Relaxed structures from a DFT study of the aqueous equilibrium [WO(O2)2(OH)2]²⁻ + H2O2 ⇌ [WO(O2)3]²⁻ + 2 H2O; ligand, in any protonation state: peroxide

They can include metastable forms and fragments. Learned potentials proposed many of the starting structures.

A dissolved species (2 H, 8 O and 1 W atoms, charge -2, singlet), relaxed in B3LYP-D4 in a continuum of water:
11
pbc="F F F"
W -0.474 -0.592 0.213
O 0.157 -2.267 -0.618
O -0.747 -1.513 -1.517
O 0.371 0.592 1.601
O 0.972 -0.756 1.551
O 1.796 1.462 -0.435
O 0.992 0.404 -1.027
O -1.615 0.927 -0.408
O -1.802 -1.195 1.167
H 1.475 1.446 0.499
H -1.126 1.492 -1.025

A dissolved species (7 O and 1 W atoms, charge -2, singlet), relaxed in B3LYP-D4 in a continuum of water:
8
pbc="F F F"
W 0.047 -0.087 0.191
O 0.301 1.876 0.088
O -0.185 1.359 -1.235
O 1.873 -0.371 -0.621
O 0.942 -1.507 -0.809
O -1.921 0.183 0.554
O -1.587 -1.139 -0.025
O 0.53 -0.314 1.857

A dissolved species (4 H, 9 O and 1 W atoms, charge -2, singlet), relaxed in B3LYP-D4 in a continuum of water:
14
pbc="F F F"
W -0.646 0.014 0.379
O -1.685 -1.668 0.471
O -2.322 -0.702 -0.407
O -1.229 1.343 -1.064
O -0.49 2.573 -1.231
O 0.562 -1.056 1.68
O 1.214 -2.229 1.123
O 0.966 1.272 0.343
O 0.482 -1.046 -1.032
O -1.254 0.855 1.782
H 0.325 2.357 -0.69
H 1.792 0.856 0.056
H 1.158 -2.017 0.147
H 1.129 -0.553 -1.557

A dissolved species (2 H, 8 O and 1 W atoms, charge -2, singlet), relaxed in B3LYP-D4 in a continuum of water:
11
pbc="F F F"
W 0.66 0.037 -0.401
O -0.221 1.424 -1.529
O 0.225 0.247 -2.303
O -1.03 1.211 1.812
O 0.313 1.172 1.265
O 1.014 -1.606 0.696
O 1.041 -1.855 -0.762
O 2.276 0.691 -0.341
O -1.363 -0.492 -0.026
H -1.438 -1.367 0.382
H -1.476 0.538 1.207

A dissolved species (2 H, 8 O and 1 W atoms, charge -2, singlet), relaxed in B3LYP-D4 in a continuum of water:
11
pbc="F F F"
W -0.084 0.446 -0.347
O 0.654 1.298 -1.985
O -0.735 0.898 -2.171
O 1.933 0.772 0.007
O 2.408 0.112 1.206
O -1.979 -0.378 -0.524
O -2.305 -1.284 0.558
O -0.585 1.597 0.87
O 0.287 -1.162 0.396
H 1.804 -0.675 1.217
H -1.399 -1.625 0.774

A dissolved species (2 H, 8 O and 1 W atoms, charge -2, singlet), relaxed in B3LYP-D4 in a continuum of water:
11
pbc="F F F"
W -0.217 -0.452 -0.027
O -1.916 -1.405 -0.223
O -2.101 0.037 -0.503
O 1.055 1.97 -1.337
O 0.397 1.525 -0.117
O 0.524 -2.111 0.709
O 1.495 -1.01 0.876
O 0.424 -0.549 -1.665
O -0.712 0.291 1.797
H 1.031 1.149 -1.881
H 0.021 0.553 2.371

A dissolved species with 12 outer waters (24 H, 19 O and 1 W atoms, charge -2, singlet), relaxed in B3LYP-D4 in a continuum of water:
44
pbc="F F F"
W 0.653 -1.412 0.92
O 0.789 0.577 1.167
O 0.467 0.276 -0.25
O 2.547 -1.441 0.249
O 1.764 -2.629 -0.134
O -1.361 -1.322 1.037
O -0.841 -2.555 0.419
O 0.973 -1.829 2.575
O -2.603 -0.177 3.292
H -2.199 0.674 2.984
H -2.351 -0.805 2.587
O 1.863 0.451 -2.626
H 1.638 -0.49 -2.833
H 1.557 0.534 -1.696
O 3.355 1.608 1.119
H 2.437 1.252 1.141
H 3.242 2.569 1.126
O 1.103 -2.194 -2.891
H 1.319 -2.431 -1.966
H 0.116 -2.151 -2.916
O -1.233 2.028 2.412
H -0.522 1.54 1.939
H -1.662 2.59 1.725
O -2.861 -0.495 -1.147
H -2.479 0.389 -1.349
H -2.38 -0.762 -0.331
O -0.028 2.012 -3.828
H -0.448 1.494 -4.531
H 0.689 1.424 -3.47
O -1.405 1.842 -1.435
H -1.007 1.985 -2.327
H -0.719 1.327 -0.942
O -2.415 3.555 0.399
H -2.039 3.029 -0.352
H -1.995 4.426 0.333
O 4.37 -2.274 2.16
H 5.213 -2.327 1.686
H 3.723 -1.977 1.478
O -0.432 -0.964 4.904
H -1.245 -0.673 4.434
H 0.141 -1.278 4.177
O -1.658 -2.097 -3.011
H -1.97 -1.794 -3.877
H -2.107 -1.504 -2.353

A dissolved species with 12 outer waters (24 H, 19 O and 1 W atoms, charge -2, singlet), relaxed in B3LYP-D4 in a continuum of water:
44
pbc="F F F"
W 0.591 -0.969 0
O 1.288 0.905 0.022
O 0.921 0.475 -1.356
O 2.421 -1.659 -0.459
O 1.33 -2.591 -0.8
O -1.322 -0.293 0.021
O -1.167 -1.658 -0.504
O 0.692 -1.212 1.735
O -0.398 0.577 3.56
H 0.036 -0.116 3.013
H -0.037 0.471 4.453
O -4.152 0.682 -2.787
H -3.528 1.219 -2.23
H -4.896 0.474 -2.202
O 3.142 -0.415 3.039
H 3.465 0.209 2.349
H 2.252 -0.66 2.718
O 1.685 -2.517 -3.586
H 1.523 -2.577 -2.62
H 2.592 -2.183 -3.658
O -2.393 -1.466 -3.053
H -3.053 -0.741 -2.952
H -1.979 -1.557 -2.17
O 0.079 2.705 1.789
H -0.041 2.047 2.509
H 0.433 2.165 1.05
O -2.877 0.296 2.229
H -2.158 0.392 2.887
H -2.399 -0.046 1.44
O -2.215 1.933 -1.368
H -1.793 1.103 -1.053
H -2.449 2.387 -0.524
O -2.634 2.929 1.203
H -1.667 2.973 1.397
H -2.886 2.061 1.591
O -0.156 -0.566 -4.467
H 0.518 -1.221 -4.18
H -0.973 -0.847 -3.995
O 3.878 1.175 0.857
H 4.006 2.122 1.018
H 2.984 1.108 0.443
O 4.023 -2.7 1.588
H 3.469 -2.431 0.823
H 3.847 -1.981 2.231

A dissolved species with 12 outer waters (26 H, 20 O and 1 W atoms, charge -2, singlet), relaxed in B3LYP-D4 in a continuum of water:
47
pbc="F F F"
W -0.164 -0.263 0.756
O 0.097 -1.981 -0.167
O -0.876 -1.173 -0.914
O 0.931 0.688 2.138
O 1.333 -0.715 1.955
O 1.395 1.707 -1.105
O 1.423 0.348 -0.606
O -0.898 1.472 0.143
O -1.527 -0.628 1.758
H 1.942 2.178 -0.423
H -0.233 1.905 -0.442
O 4.21 -2.76 -0.204
H 3.457 -2.922 -0.819
H 4.223 -1.781 -0.122
O 4.025 0.051 -0.149
H 4.467 0.327 -0.967
H 3.047 0.091 -0.359
O -3.298 -2.47 -0.613
H -3.63 -2.577 -1.516
H -2.443 -1.994 -0.722
O -0.089 0.193 -3.211
H -0.342 -0.338 -2.42
H 0.33 0.979 -2.821
O 2.161 -1.209 -3.954
H 2.014 -1.596 -4.83
H 1.338 -0.693 -3.76
O -4.845 0.446 1.067
H -4.329 0.716 0.266
H -5.748 0.753 0.896
O -1.514 3.113 2.235
H -1.788 3.962 1.857
H -1.274 2.553 1.455
O -3.308 1.183 -1.088
H -3.56 2.056 -1.422
H -2.418 1.315 -0.674
O 2.875 2.395 1.104
H 3.545 1.744 0.813
H 2.213 1.832 1.569
O -3.723 1.738 3.295
H -4.116 1.285 2.516
H -2.953 2.229 2.931
O 2.01 -3.065 -1.887
H 1.331 -2.658 -1.307
H 2.095 -2.437 -2.643
O 0.499 -2.098 4.237
H 1.318 -2.29 4.718
H 0.795 -1.61 3.437

A dissolved species with 12 outer waters (26 H, 20 O and 1 W atoms, charge -2, singlet), relaxed in B3LYP-D4 in a continuum of water:
47
pbc="F F F"
W 0.37 -0.362 -0.294
O 0.472 -2.082 -1.236
O -0.042 -1.011 -2.112
O 1.465 0.403 1.201
O 1.585 -1.063 1.123
O 3.268 0.783 -0.677
O 2.227 0.035 -1.347
O -0.118 1.46 -0.832
O -1.14 -0.61 0.563
H 2.877 0.899 0.222
H 0.161 1.769 -1.735
O -2.648 -1.077 -3.076
H -3.144 -0.861 -2.253
H -1.726 -1.181 -2.756
O -2.684 2.249 -1.08
H -2.859 3.059 -0.579
H -1.741 2 -0.883
O 2.336 0.522 -3.953
H 2.364 0.325 -2.973
H 3.175 0.963 -4.15
O 0.326 2.327 -3.36
H -0.556 2.013 -3.668
H 0.993 1.696 -3.718
O -3.731 -0.278 -0.616
H -3.523 0.675 -0.75
H -2.947 -0.589 -0.124
O 0.644 -1.721 3.659
H 1.028 -1.643 2.756
H 0.421 -0.783 3.866
O 0.192 1.033 3.633
H -0.744 1.103 3.339
H 0.684 0.93 2.79
O -2.348 1.062 2.462
H -2.987 0.505 2.933
H -1.997 0.483 1.752
O 5.149 -1.238 -0.453
H 4.52 -0.482 -0.518
H 6.026 -0.83 -0.491
O -1.8 -2.563 2.521
H -0.99 -2.37 3.042
H -1.706 -1.952 1.764
O -2.341 1.612 -3.814
H -2.57 1.988 -2.938
H -2.454 0.642 -3.672
O 2.551 -2.699 5.397
H 2.101 -2.798 6.248
H 1.859 -2.34 4.79
